Relaxed surfaces of Na2Si2O5 (Pbcn)

Miller indices refer to the conventional cell with roughly a = 6.4 Å, b = 4.9 Å, c = 15.4 Å. A slab's termination, or an adsorbate's site, needn't be the most stable one. Unless it was free, the lattice is the bulk crystal's, which may come from another functional.

A (110) slab (24 Na, 60 O and 24 Si atoms), relaxed in r2SCAN with the first 44 atoms held:
108
Lattice="8.049 0 0 0 15.4463 0 0 0 26.041" pbc="T T F"
Si 1.126 10.141 10.705
Si 5.151 13.028 10.705
O 2.761 10.068 10.87
O 6.785 13.101 10.87
O 1.264 2.345 11.29
O 5.288 5.378 11.29
Si 2.898 2.418 11.456
Si 6.923 5.305 11.456
Na 6.769 8.643 11.72
Na 2.744 14.526 11.72
O 7.035 1.201 11.904
O 3.011 6.522 11.904
O 3.254 3.862 12.091
O 7.279 3.862 12.091
O 0.538 10.068 12.243
O 4.562 13.101 12.243
O 3.5 1.201 12.276
Si 7.986 2.418 12.266
Si 3.962 5.305 12.266
O 7.524 6.522 12.276
Na 3.747 8.643 12.484
Na 7.772 14.526 12.484
Na 5.369 0.92 13.557
Na 1.345 6.803 13.557
O 0.53 2.345 13.798
O 4.554 5.378 13.798
O 5.617 8.924 13.765
Si 1.131 10.141 13.775
Si 5.155 13.028 13.775
O 1.592 14.245 13.765
O 1.838 11.585 13.95
O 5.863 11.585 13.95
O 2.081 8.924 14.137
O 6.106 14.245 14.137
Na 2.348 0.92 14.321
Na 6.372 6.803 14.321
Si 6.218 10.141 14.585
Si 2.194 13.028 14.585
O 7.853 10.068 14.751
O 3.828 13.101 14.751
O 6.356 2.345 15.171
O 2.331 5.378 15.171
Si 7.991 2.418 15.336
Si 3.966 5.305 15.336
O 3.694 2.576 7.459
O 7.719 5.147 7.459
Na 1.906 8.577 8.032
Na 5.931 14.593 8.032
O 1.691 0.956 8.331
O 5.716 6.767 8.331
Si 2.392 2.321 8.43
Si 6.416 5.402 8.43
O 3.762 9.683 8.396
O 7.786 13.486 8.396
Si 4.89 2.612 8.573
O 1.459 3.627 8.611
O 5.484 4.096 8.611
Si 0.865 5.111 8.573
Na 6.314 8.892 8.635
Na 2.289 14.278 8.635
O 5.871 1.421 8.759
O 1.846 6.302 8.759
Na 8.027 0.664 9.676
Na 4.003 7.059 9.676
O 3.508 2.456 9.829
O 7.533 5.268 9.829
O 0.472 8.95 9.868
Si 4.111 10.089 9.887
Si 0.086 13.08 9.887
O 4.496 14.22 9.868
O 0.736 11.575 10.057
O 4.761 11.594 10.057
O 5.048 8.975 10.566
O 1.024 14.194 10.566
Na 5.21 0.654 10.76
Na 1.185 7.069 10.76
Na 3.907 8.377 15.281
Na 7.931 14.792 15.281
O 4.069 1.252 15.475
O 0.044 6.471 15.475
O 0.331 3.852 15.984
O 4.356 3.871 15.984
O 0.596 1.227 16.173
Si 5.006 2.366 16.154
Si 0.982 5.357 16.154
O 4.62 6.496 16.173
O 5.609 10.179 16.212
O 1.584 12.991 16.212
Na 1.089 8.387 16.365
Na 5.114 14.783 16.365
O 3.246 9.144 17.282
O 7.27 14.025 17.282
Na 2.803 1.169 17.406
Na 6.827 6.554 17.406
O 7.658 11.35 17.43
O 3.633 11.819 17.43
Si 4.227 10.335 17.468
Si 0.202 12.834 17.468
O 5.355 1.96 17.645
O 1.33 5.763 17.645
Si 6.725 10.044 17.611
Si 2.7 13.125 17.611
O 7.425 8.68 17.71
O 3.401 14.49 17.71
Na 7.21 0.853 18.009
Na 3.186 6.87 18.009
O 5.422 10.299 18.582
O 1.398 12.87 18.582

A (122) slab (40 Na, 100 O and 40 Si atoms), relaxed in r2SCAN with the first 66 atoms held:
180
Lattice="13.702 0 0 1.7369 16.105 0 0 0 25.8431" pbc="T T F"
O 1.572 7.179 10.926
O 3.015 2.844 10.995
O 2.476 15.258 11.015
O 6.875 6.076 11.23
Si 11.304 11.021 11.158
O 11.415 1.753 11.339
O 8.991 2.939 11.315
Na 5.728 9.499 11.294
Na 4.906 1.481 11.411
O 12.318 9.832 11.428
Si 15.164 14.113 11.434
O 12.851 6.17 11.549
Si 10.605 3.095 11.586
O 1.284 4.658 11.782
Si 2.711 11.209 11.795
Si 0.763 6.186 11.862
O 2.189 12.738 11.875
O 4.325 11.225 12.108
Si 6.57 14.301 12.071
Si 2.012 3.283 12.223
O 4.857 7.564 12.229
Na 12.27 15.914 12.246
O 8.185 14.457 12.342
O 5.761 15.642 12.318
Na 11.448 7.896 12.363
O 10.301 11.319 12.427
Si 5.872 6.374 12.499
O 0.998 2.138 12.642
O 1.901 10.216 12.731
O 14.161 14.551 12.662
Na 8.41 9.949 12.818
Na 1.869 0.005 12.908
Na 7.588 1.931 12.935
O 5.144 4.98 12.875
Na 2.784 8.092 13.025
O 6.049 13.06 12.968
O 9.292 7.824 13.112
O 10.734 3.49 13.181
O 10.196 15.903 13.201
Si 5.321 11.666 13.344
O 0.892 6.721 13.416
O 5.432 2.398 13.525
O 3.008 3.584 13.501
Na 13.448 10.144 13.481
Na 12.626 2.126 13.597
O 6.336 10.477 13.614
Si 9.181 14.758 13.62
O 6.868 6.816 13.735
Si 4.623 3.74 13.772
O 9.004 5.303 13.968
Si 8.483 6.832 14.048
Si 10.43 11.854 13.981
O 9.909 13.383 14.061
O 12.045 11.87 14.294
Si 14.29 14.946 14.257
Na 4.55 0.454 14.432
Si 9.732 3.928 14.409
O 12.577 8.209 14.415
O 11.744 0.183 14.504
Na 5.465 8.541 14.549
O 2.202 15.102 14.528
O 4.319 11.965 14.613
Si 13.591 7.02 14.685
O 8.717 2.783 14.828
O 8.179 15.196 14.848
O 9.621 10.862 14.917
Na 1.981 8.57 7.064
O 0.729 4.272 7.297
O 14.144 7.09 7.595
O 2.36 10.633 7.687
Na 9.349 7.059 7.972
O 6.318 13.295 8.001
Na 10.592 14.12 8.032
Si 0.782 5.691 8.14
Na 14.966 12.701 8.125
O 8.823 9.322 8.232
O 12.444 2.433 8.316
Si 4.839 12.8 8.306
O 12.576 13.058 8.267
O 3.601 13.701 8.268
Si 13.701 3.296 8.42
Na 6.524 8.63 8.373
O 3.664 3.327 8.492
Na 5.999 0.55 8.723
O 2.401 5.692 8.726
O 7.369 6.485 8.722
O 8.695 1.921 8.771
O 4.099 8.83 8.776
Si 3.418 10.279 8.808
O 4.786 11.283 8.757
Si 3.692 4.825 8.919
Na 11.494 8.938 8.949
O 8.54 14.498 8.908
Na 10.72 1.09 9.075
O 1.231 2.498 9.18
Si 7.502 13.348 9.206
O 3.556 0.873 9.298
O 13.39 4.951 9.28
O 8.108 11.847 9.251
O 4.976 5.533 9.445
Si 2.819 2.226 9.471
O 11.203 6.747 9.528
Si 8.705 10.31 9.492
O 7.099 3.918 9.678
Si 6.718 5.457 9.713
Si 12.61 13.573 9.773
Si 7.963 2.503 10.031
O 10.285 10.551 9.968
O 11.823 14.956 10.038
Na 4.361 15.127 9.98
Si 12.041 5.603 10.234
O 14.217 13.709 10.175
Na 3.624 7.404 10.307
O 2.665 10.588 10.272
O 6.502 13.734 10.494
O 7.824 9.603 10.643
Na 13.482 1.181 10.724
O 6.905 1.475 10.67
O 11.176 4.335 10.673
Na 14.434 9.284 10.749
Na 9.717 15.508 10.698
Na 8.678 7.497 10.834
O 12.029 12.415 10.824
O 12.866 5.626 15.019
Na 2.516 10.544 15.009
Na 9.676 0.754 15.119
Na 1.476 2.533 15.145
Na 10.461 8.756 15.094
O 2.552 0.461 15.173
O 3.369 8.438 15.2
O 13.719 13.705 15.17
O 4.692 4.306 15.349
Na 7.569 10.637 15.536
O 8.528 7.453 15.571
Si 12.855 12.437 15.609
O 10.679 4.331 15.668
O 13.073 3.085 15.805
Si 3.23 15.538 15.813
Na 6.832 2.914 15.863
O 0.909 7.489 15.875
Si 12.286 4.467 16.07
Si 4.475 12.583 16.13
O 4.095 14.122 16.165
O 13.692 11.293 16.316
Si 2.488 7.731 16.351
O 6.217 12.507 16.399
Si 8.374 15.814 16.372
O 5.9 1.063 16.545
Si 3.691 4.693 16.637
O 3.086 6.194 16.593
O 11.505 13.089 16.563
O 9.963 15.542 16.663
Na 12.439 0.846 16.768
O 2.654 3.543 16.935
Na 13.401 9.103 16.894
Si 7.502 13.216 16.924
Si 7.775 7.761 17.035
O 0.761 0.015 17.072
Na 3.458 1.386 17.12
O 6.407 6.758 17.086
O 7.094 9.21 17.067
O 3.825 11.556 17.121
O 8.793 12.348 17.117
O 7.529 14.714 17.351
Si 11.195 14.744 17.423
Si 6.355 5.241 17.537
Na 4.669 9.411 17.47
O 12.451 15.608 17.527
O 7.593 4.34 17.575
O 12.319 4.983 17.576
O 2.371 8.718 17.612
Na 9.929 5.339 17.718
Si 10.411 12.35 17.703
Na 0.601 3.921 17.811
O 4.876 4.746 17.842
Na 1.844 10.982 17.871
O 8.833 7.407 18.156
O 10.751 10.95 18.248
O 10.465 13.769 18.547
Na 9.213 9.471 18.779
